Relaxed structures from a DFT study of atomic Cl adsorbed on Si-terminated C54-TiSi2(111)

They can include metastable forms and reference structures, such as a clean host or a free molecule. Learned potentials proposed many of the starting structures, and made any amorphous part.

A slab (ClSi48Ti24), relaxed in rev-vdW-DF2 with the first 30 atoms held:
73
Lattice="11.8869 0 0 -3.2621 11.4608 0 0 0 22.5" pbc="T T F"
Si 0.07 2.651 6
Si 6.014 2.651 6
Si 2.945 6.471 6
Si 8.889 6.471 6
Si -0.123 10.292 6
Si 5.82 10.292 6
Si 3.042 1.896 6.934
Si 8.986 1.896 6.934
Si -0.026 5.716 6.934
Si 5.917 5.716 6.934
Si 2.849 9.536 6.934
Si 8.792 9.536 6.934
Ti 5.072 0.384 7.256
Ti 11.016 0.384 7.256
Ti 2.004 4.204 7.256
Ti 7.947 4.204 7.256
Ti -1.065 8.024 7.256
Ti 4.879 8.024 7.256
Ti -0.968 3.448 8.19
Ti 4.975 3.448 8.19
Ti 1.907 7.269 8.19
Ti 7.85 7.269 8.19
Ti -1.162 11.089 8.19
Ti 4.782 11.089 8.19
Si 1.062 1.936 8.512
Si 7.005 1.936 8.512
Si 3.937 5.757 8.512
Si 9.88 5.757 8.512
Si 0.868 9.577 8.512
Si 6.812 9.577 8.512
Si -2.159 8.872 9.444
Si 3.995 1.207 9.457
Si 9.937 1.214 9.456
Si 0.928 5.038 9.474
Si 6.866 5.032 9.454
Si 3.802 8.853 9.455
Si 8.856 3.449 9.725
Si 2.92 3.452 9.734
Si -0.191 7.289 9.734
Si 5.804 7.282 9.736
Si 2.728 11.095 9.73
Si 8.667 11.106 9.736
Si -0.049 2.7 10.539
Si 5.889 2.695 10.538
Si 2.862 6.532 10.507
Si 8.776 6.534 10.515
Si -0.249 10.325 10.527
Si 5.707 10.342 10.539
Ti 1.989 1.177 11.131
Ti 7.934 1.184 11.12
Ti -1.087 5.001 11.117
Ti 4.865 4.997 11.125
Ti 1.81 8.819 11.138
Ti 7.748 8.82 11.139
Ti 4.947 0.458 11.886
Ti 10.861 0.454 11.896
Ti 1.869 4.263 11.903
Ti 7.789 4.264 11.886
Ti 4.732 8.106 11.884
Ti -1.221 8.086 11.98
Si 3.808 2.736 12.252
Si 9.748 2.756 12.255
Si 6.639 6.561 12.271
Si -2.345 10.399 12.274
Si 3.609 10.396 12.27
Si 0.725 6.535 12.355
Si 0.196 2.619 12.897
Si 6.143 2.612 12.901
Si 3.084 6.42 12.857
Si 8.947 6.419 12.863
Si -0.029 10.341 12.871
Si 5.943 10.258 12.9
Cl -0.121 7.307 14.318

A slab (ClSi48Ti24), relaxed in rev-vdW-DF2 with the first 30 atoms held:
73
Lattice="11.8869 0 0 -3.2621 11.4608 0 0 0 22.5" pbc="T T F"
Si 0.07 2.651 6
Si 6.014 2.651 6
Si 2.945 6.471 6
Si 8.889 6.471 6
Si -0.123 10.292 6
Si 5.82 10.292 6
Si 3.042 1.896 6.934
Si 8.986 1.896 6.934
Si -0.026 5.716 6.934
Si 5.917 5.716 6.934
Si 2.849 9.536 6.934
Si 8.792 9.536 6.934
Ti 5.072 0.384 7.256
Ti 11.016 0.384 7.256
Ti 2.004 4.204 7.256
Ti 7.947 4.204 7.256
Ti -1.065 8.024 7.256
Ti 4.879 8.024 7.256
Ti -0.968 3.448 8.19
Ti 4.975 3.448 8.19
Ti 1.907 7.269 8.19
Ti 7.85 7.269 8.19
Ti -1.162 11.089 8.19
Ti 4.782 11.089 8.19
Si 1.062 1.936 8.512
Si 7.005 1.936 8.512
Si 3.937 5.757 8.512
Si 9.88 5.757 8.512
Si 0.868 9.577 8.512
Si 6.812 9.577 8.512
Si 3.998 1.209 9.454
Si 9.943 1.213 9.463
Si 0.932 5.03 9.46
Si 6.865 5.028 9.454
Si -2.136 8.848 9.462
Si 3.806 8.853 9.459
Si 2.926 3.454 9.725
Si 8.862 3.453 9.736
Si -0.145 7.271 9.737
Si 5.797 7.275 9.734
Si 2.728 11.094 9.73
Si 8.673 11.091 9.736
Si -0.042 2.701 10.539
Si 2.832 6.525 10.541
Si 8.768 6.519 10.539
Si -0.242 10.343 10.542
Si 5.7 10.35 10.544
Si 5.875 2.71 10.566
Ti 2.006 1.194 11.136
Ti -1.068 5.002 11.13
Ti 4.87 5.01 11.113
Ti 1.802 8.822 11.133
Ti 7.744 8.826 11.129
Ti 7.928 1.2 11.151
Ti 4.938 0.443 11.891
Ti 10.878 0.444 11.902
Ti 1.891 4.247 11.904
Ti 7.774 4.238 11.904
Ti -1.203 8.08 11.905
Ti 4.739 8.089 11.902
Si 9.762 2.749 12.258
Si 3.944 2.762 12.261
Si 0.757 6.554 12.255
Si 6.689 6.563 12.263
Si -2.314 10.39 12.261
Si 3.629 10.388 12.25
Si 0.208 2.604 12.898
Si 3.091 6.416 12.901
Si 9.02 6.407 12.896
Si 0.02 10.245 12.903
Si 5.961 10.241 12.905
Si 6.245 2.473 13.081
Cl 6.526 2.286 15.178

A slab (ClSi48Ti24), relaxed in rev-vdW-DF2 with the first 30 atoms held:
73
Lattice="11.8869 0 0 -3.2621 11.4608 0 0 0 22.5" pbc="T T F"
Si 0.07 2.651 6
Si 6.014 2.651 6
Si 2.945 6.471 6
Si 8.889 6.471 6
Si -0.123 10.292 6
Si 5.82 10.292 6
Si 3.042 1.896 6.934
Si 8.986 1.896 6.934
Si -0.026 5.716 6.934
Si 5.917 5.716 6.934
Si 2.849 9.536 6.934
Si 8.792 9.536 6.934
Ti 5.072 0.384 7.256
Ti 11.016 0.384 7.256
Ti 2.004 4.204 7.256
Ti 7.947 4.204 7.256
Ti -1.065 8.024 7.256
Ti 4.879 8.024 7.256
Ti -0.968 3.448 8.19
Ti 4.975 3.448 8.19
Ti 1.907 7.269 8.19
Ti 7.85 7.269 8.19
Ti -1.162 11.089 8.19
Ti 4.782 11.089 8.19
Si 1.062 1.936 8.512
Si 7.005 1.936 8.512
Si 3.937 5.757 8.512
Si 9.88 5.757 8.512
Si 0.868 9.577 8.512
Si 6.812 9.577 8.512
Si 3.987 1.194 9.45
Si 9.942 1.214 9.46
Si 0.927 5.028 9.46
Si 6.866 5.032 9.455
Si -2.139 8.84 9.457
Si 3.804 8.849 9.457
Si 2.922 3.449 9.725
Si 8.856 3.457 9.742
Si -0.144 7.269 9.731
Si 5.795 7.275 9.729
Si 2.721 11.09 9.724
Si 8.671 11.087 9.733
Si -0.04 2.703 10.545
Si 5.889 2.72 10.542
Si 2.821 6.519 10.543
Si 8.76 6.502 10.546
Si 5.702 10.338 10.547
Si -0.254 10.327 10.55
Ti 2.002 1.182 11.131
Ti 7.924 1.191 11.127
Ti -1.08 4.998 11.127
Ti 4.862 5.011 11.112
Ti 1.798 8.819 11.123
Ti 7.745 8.821 11.119
Ti 4.938 0.417 11.903
Ti 10.882 0.432 11.904
Ti 1.878 4.251 11.901
Ti -1.196 8.085 11.894
Ti 4.736 8.077 11.898
Ti 7.812 4.259 11.959
Si 9.79 2.736 12.217
Si 3.895 2.765 12.237
Si 6.7 6.574 12.247
Si 3.636 10.366 12.235
Si 0.754 6.557 12.259
Si -2.308 10.384 12.259
Si 6.21 2.434 12.9
Si 0.231 2.572 12.904
Si 3.092 6.41 12.903
Si 9.032 6.47 12.906
Si 0.025 10.243 12.917
Si 5.967 10.229 12.911
Cl 7.161 3.616 14.511

A slab (ClSi48Ti24), relaxed in rev-vdW-DF2 with the first 30 atoms held:
73
Lattice="11.8869 0 0 -3.2621 11.4608 0 0 0 22.5" pbc="T T F"
Si 0.07 2.651 6
Si 6.014 2.651 6
Si 2.945 6.471 6
Si 8.889 6.471 6
Si -0.123 10.292 6
Si 5.82 10.292 6
Si 3.042 1.896 6.934
Si 8.986 1.896 6.934
Si -0.026 5.716 6.934
Si 5.917 5.716 6.934
Si 2.849 9.536 6.934
Si 8.792 9.536 6.934
Ti 5.072 0.384 7.256
Ti 11.016 0.384 7.256
Ti 2.004 4.204 7.256
Ti 7.947 4.204 7.256
Ti -1.065 8.024 7.256
Ti 4.879 8.024 7.256
Ti -0.968 3.448 8.19
Ti 4.975 3.448 8.19
Ti 1.907 7.269 8.19
Ti 7.85 7.269 8.19
Ti -1.162 11.089 8.19
Ti 4.782 11.089 8.19
Si 1.062 1.936 8.512
Si 7.005 1.936 8.512
Si 3.937 5.757 8.512
Si 9.88 5.757 8.512
Si 0.868 9.577 8.512
Si 6.812 9.577 8.512
Si 4 1.212 9.459
Si 9.944 1.207 9.462
Si 0.93 5.029 9.454
Si 6.875 5.033 9.463
Si -2.136 8.85 9.46
Si 3.796 8.848 9.455
Si 2.921 3.453 9.73
Si 8.867 3.45 9.736
Si -0.143 7.274 9.725
Si 5.794 7.273 9.736
Si 2.729 11.095 9.734
Si 8.674 11.091 9.737
Si -0.049 2.701 10.543
Si 5.894 2.709 10.545
Si 8.776 6.521 10.54
Si -0.237 10.344 10.541
Si 5.698 10.338 10.54
Si 2.805 6.53 10.566
Ti 1.996 1.18 11.132
Ti 7.938 1.185 11.129
Ti -1.062 5.013 11.135
Ti 1.802 8.83 11.114
Ti 7.75 8.821 11.13
Ti 4.859 5.021 11.151
Ti 4.933 0.448 11.903
Ti 10.878 0.438 11.905
Ti 1.869 4.262 11.89
Ti 7.81 4.263 11.902
Ti -1.177 8.066 11.904
Ti 4.706 8.057 11.904
Si 3.824 2.746 12.25
Si 9.767 2.749 12.261
Si 0.877 6.581 12.26
Si 6.695 6.569 12.256
Si -2.311 10.373 12.255
Si 3.622 10.383 12.264
Si 0.213 2.603 12.904
Si 6.155 2.599 12.906
Si 9.029 6.422 12.898
Si 0.024 10.234 12.902
Si 5.952 10.226 12.897
Si 3.178 6.287 13.078
Cl 3.478 6.085 15.171

A slab (ClSi48Ti24), relaxed in rev-vdW-DF2 with the first 30 atoms held:
73
Lattice="11.8869 0 0 -3.2621 11.4608 0 0 0 22.5" pbc="T T F"
Si 0.07 2.651 6
Si 6.014 2.651 6
Si 2.945 6.471 6
Si 8.889 6.471 6
Si -0.123 10.292 6
Si 5.82 10.292 6
Si 3.042 1.896 6.934
Si 8.986 1.896 6.934
Si -0.026 5.716 6.934
Si 5.917 5.716 6.934
Si 2.849 9.536 6.934
Si 8.792 9.536 6.934
Ti 5.072 0.384 7.256
Ti 11.016 0.384 7.256
Ti 2.004 4.204 7.256
Ti 7.947 4.204 7.256
Ti -1.065 8.024 7.256
Ti 4.879 8.024 7.256
Ti -0.968 3.448 8.19
Ti 4.975 3.448 8.19
Ti 1.907 7.269 8.19
Ti 7.85 7.269 8.19
Ti -1.162 11.089 8.19
Ti 4.782 11.089 8.19
Si 1.062 1.936 8.512
Si 7.005 1.936 8.512
Si 3.937 5.757 8.512
Si 9.88 5.757 8.512
Si 0.868 9.577 8.512
Si 6.812 9.577 8.512
Si 4.002 1.214 9.455
Si 9.936 1.235 9.453
Si 0.931 5.025 9.454
Si 6.869 5.03 9.455
Si 3.807 8.847 9.459
Si -2.145 8.858 9.457
Si 2.92 3.454 9.739
Si 8.863 3.462 9.717
Si -0.151 7.272 9.727
Si 5.794 7.266 9.73
Si 2.736 11.095 9.736
Si 8.645 11.114 9.721
Si 5.901 2.696 10.538
Si 2.823 6.509 10.544
Si 8.76 6.521 10.539
Si -0.202 10.354 10.539
Si 5.701 10.353 10.536
Si -0.045 2.722 10.579
Ti 2.009 1.189 11.116
Ti 7.952 1.189 11.142
Ti -1.086 5.016 11.082
Ti 4.871 4.994 11.127
Ti 1.808 8.811 11.129
Ti 7.736 8.817 11.122
Ti 4.934 0.439 11.899
Ti 1.85 4.227 11.92
Ti 7.823 4.251 11.891
Ti -1.19 8.065 11.905
Ti 4.729 8.062 11.897
Ti 10.893 0.418 12.012
Si -2.267 10.353 12.119
Si 9.856 2.787 12.224
Si 0.759 6.543 12.248
Si 6.702 6.553 12.249
Si 3.818 2.739 12.281
Si 3.622 10.377 12.262
Si 6.154 2.601 12.897
Si 3.087 6.385 12.906
Si 9.041 6.408 12.897
Si 0.029 10.219 12.908
Si 5.946 10.176 12.887
Si 0.237 2.526 13.026
Cl -0.157 0.813 14.513
